Relaxed structures from a DFT study of Nb on Ru's site in Ru (P63/mmc)

They can include metastable forms and reference structures, such as a clean host or a free molecule. Learned potentials proposed many of the starting structures, and made any amorphous part.

A periodic cell (NbRu215), relaxed in r2SCAN:
216
Lattice="12.1703 -7.0265 0 0 -14.0531 0 0 0 -17.0541" pbc="T T T"
Ru 5.41 -17.174 -15.988
Ru 8.115 -17.177 -15.988
Ru 10.795 -17.152 -15.988
Ru 4.056 -14.833 -15.988
Ru 6.76 -14.836 -15.988
Ru 9.463 -14.824 -15.988
Nb 0 -12.492 -15.988
Ru 2.737 -12.484 -15.988
Ru 5.419 -12.494 -15.988
Ru 8.114 -12.492 -15.988
Ru 10.82 -12.492 -15.988
Ru 4.055 -10.15 -15.988
Ru 9.459 -10.157 -15.988
Ru 1.375 -10.125 -15.988
Ru 6.76 -10.148 -15.988
Ru 0 -7.808 -15.988
Ru 2.707 -7.798 -15.988
Ru 5.41 -7.809 -15.988
Ru 8.114 -7.807 -15.988
Ru 10.809 -7.839 -15.988
Ru 1.35 -5.465 -15.988
Ru 4.057 -5.465 -15.988
Ru 6.752 -5.467 -15.988
Ru 9.434 -5.457 -15.988
Ru 0 -3.121 -15.988
Ru 2.711 -3.13 -15.988
Ru 1.362 -0.813 -15.988
Ru 9.471 -17.96 -13.858
Ru 5.407 -15.614 -13.856
Ru 8.113 -15.614 -13.856
Ru 10.816 -15.611 -13.851
Ru 4.061 -13.272 -13.851
Ru 6.767 -13.274 -13.854
Ru 9.465 -13.266 -13.854
Ru 2.699 -10.933 -13.858
Ru 5.409 -10.93 -13.856
Ru 8.109 -10.934 -13.854
Ru 10.818 -10.93 -13.856
Ru 1.355 -8.584 -13.851
Ru 4.057 -8.588 -13.856
Ru 6.763 -8.587 -13.856
Ru 9.464 -8.592 -13.851
Ru 0 -6.248 -13.856
Ru 2.706 -6.24 -13.854
Ru 5.403 -6.248 -13.854
Ru 8.109 -6.246 -13.851
Ru 1.352 -3.904 -13.856
Ru 4.062 -3.908 -13.854
Ru 6.761 -3.903 -13.856
Ru 0 -1.555 -13.858
Ru 2.707 -1.566 -13.851
Ru 1.371 -13.283 -13.83
Ru 0 -10.908 -13.83
Ru 10.799 -6.257 -13.83
Ru 9.459 -19.511 -11.713
Ru 5.409 -17.174 -11.724
Ru 8.114 -17.176 -11.725
Ru 10.808 -17.174 -11.713
Ru 4.057 -14.834 -11.721
Ru 6.76 -14.835 -11.724
Ru 9.464 -14.831 -11.722
Ru 0 -12.492 -11.735
Ru 2.711 -12.484 -11.713
Ru 5.412 -12.491 -11.722
Ru 8.114 -12.492 -11.723
Ru 10.819 -12.492 -11.724
Ru 9.464 -10.152 -11.722
Ru 1.362 -10.147 -11.713
Ru 4.057 -10.15 -11.725
Ru 6.761 -10.148 -11.724
Ru 0 -7.807 -11.721
Ru 2.706 -7.805 -11.722
Ru 5.41 -7.808 -11.724
Ru 8.113 -7.807 -11.721
Ru 10.821 -7.817 -11.713
Ru 1.351 -5.466 -11.724
Ru 4.057 -5.465 -11.723
Ru 6.758 -5.465 -11.722
Ru 0 -3.123 -11.725
Ru 2.706 -3.126 -11.722
Ru 1.349 -0.79 -11.713
Ru 9.466 -17.957 -9.592
Ru 5.41 -15.615 -9.592
Ru 8.113 -15.614 -9.592
Ru 10.817 -15.612 -9.589
Ru 1.352 -13.272 -9.592
Ru 4.06 -13.273 -9.589
Ru 6.762 -13.273 -9.592
Ru 9.466 -13.271 -9.592
Ru 0 -10.93 -9.592
Ru 2.704 -10.93 -9.592
Ru 5.409 -10.93 -9.592
Ru 8.113 -10.93 -9.592
Ru 10.818 -10.931 -9.592
Ru 1.353 -8.585 -9.589
Ru 4.057 -8.588 -9.592
Ru 6.761 -8.588 -9.592
Ru 9.464 -8.59 -9.589
Ru 0 -6.245 -9.592
Ru 2.704 -6.245 -9.592
Ru 5.408 -6.246 -9.592
Ru 8.111 -6.246 -9.589
Ru 10.818 -6.246 -9.592
Ru 1.352 -3.904 -9.592
Ru 4.058 -3.904 -9.592
Ru 6.761 -3.904 -9.592
Ru 0 -1.561 -9.592
Ru 2.706 -1.564 -9.589
Ru 8.113 -17.176 -7.461
Ru 10.816 -17.176 -7.461
Ru 4.058 -14.834 -7.461
Ru 6.761 -14.834 -7.461
Ru 9.465 -14.833 -7.461
Ru 0 -12.492 -7.461
Ru 2.705 -12.49 -7.461
Ru 5.41 -12.492 -7.461
Ru 8.114 -12.492 -7.461
Ru 10.818 -12.492 -7.461
Ru 9.465 -10.15 -7.461
Ru 1.354 -10.149 -7.461
Ru 4.057 -10.149 -7.461
Ru 6.761 -10.149 -7.461
Ru 0 -7.806 -7.461
Ru 2.705 -7.806 -7.461
Ru 5.409 -7.807 -7.461
Ru 8.113 -7.808 -7.461
Ru 10.819 -7.809 -7.461
Ru 1.352 -5.465 -7.461
Ru 4.057 -5.465 -7.461
Ru 6.76 -5.465 -7.461
Ru 9.465 -5.464 -7.461
Ru 0 -3.123 -7.461
Ru 2.705 -3.124 -7.461
Ru 5.409 -3.123 -7.461
Ru 1.351 -0.782 -7.461
Ru 9.466 -17.957 -5.331
Ru 5.41 -15.615 -5.331
Ru 8.113 -15.614 -5.33
Ru 10.817 -15.612 -5.333
Ru 1.352 -13.272 -5.33
Ru 4.06 -13.273 -5.333
Ru 6.762 -13.273 -5.33
Ru 9.466 -13.271 -5.33
Ru 0 -10.93 -5.33
Ru 2.704 -10.93 -5.331
Ru 5.409 -10.93 -5.33
Ru 8.113 -10.93 -5.33
Ru 10.818 -10.931 -5.33
Ru 1.353 -8.585 -5.333
Ru 4.057 -8.588 -5.33
Ru 6.761 -8.588 -5.331
Ru 9.464 -8.59 -5.333
Ru 0 -6.245 -5.331
Ru 2.704 -6.245 -5.33
Ru 5.408 -6.246 -5.33
Ru 8.111 -6.246 -5.333
Ru 10.818 -6.246 -5.33
Ru 1.352 -3.904 -5.33
Ru 4.058 -3.904 -5.33
Ru 6.761 -3.904 -5.33
Ru 0 -1.561 -5.331
Ru 2.706 -1.564 -5.333
Ru 9.459 -19.511 -3.21
Ru 5.409 -17.174 -3.198
Ru 8.114 -17.176 -3.198
Ru 10.808 -17.174 -3.21
Ru 4.057 -14.834 -3.201
Ru 6.76 -14.835 -3.198
Ru 9.464 -14.831 -3.2
Ru 0 -12.492 -3.187
Ru 2.711 -12.484 -3.21
Ru 5.412 -12.491 -3.2
Ru 8.114 -12.492 -3.199
Ru 10.819 -12.492 -3.198
Ru 9.464 -10.152 -3.2
Ru 1.362 -10.147 -3.21
Ru 4.057 -10.15 -3.198
Ru 6.761 -10.148 -3.198
Ru 0 -7.807 -3.201
Ru 2.706 -7.805 -3.2
Ru 5.41 -7.808 -3.198
Ru 8.113 -7.807 -3.201
Ru 10.821 -7.817 -3.21
Ru 1.351 -5.466 -3.198
Ru 4.057 -5.465 -3.199
Ru 6.758 -5.465 -3.2
Ru 0 -3.123 -3.198
Ru 2.706 -3.126 -3.2
Ru 1.349 -0.79 -3.21
Ru 9.471 -17.96 -1.065
Ru 5.407 -15.614 -1.067
Ru 8.113 -15.614 -1.067
Ru 10.816 -15.611 -1.072
Ru 1.371 -13.283 -1.092
Ru 4.061 -13.272 -1.072
Ru 6.767 -13.274 -1.068
Ru 9.465 -13.266 -1.068
Ru 0 -10.908 -1.092
Ru 2.699 -10.933 -1.065
Ru 5.409 -10.93 -1.067
Ru 8.109 -10.934 -1.068
Ru 10.818 -10.93 -1.067
Ru 1.355 -8.584 -1.072
Ru 4.057 -8.588 -1.067
Ru 6.763 -8.587 -1.067
Ru 9.464 -8.592 -1.072
Ru 10.799 -6.257 -1.092
Ru 0 -6.248 -1.067
Ru 2.706 -6.24 -1.068
Ru 5.403 -6.248 -1.068
Ru 8.109 -6.246 -1.072
Ru 1.352 -3.904 -1.067
Ru 4.062 -3.908 -1.068
Ru 6.761 -3.903 -1.067
Ru 0 -1.555 -1.065
Ru 2.707 -1.566 -1.072
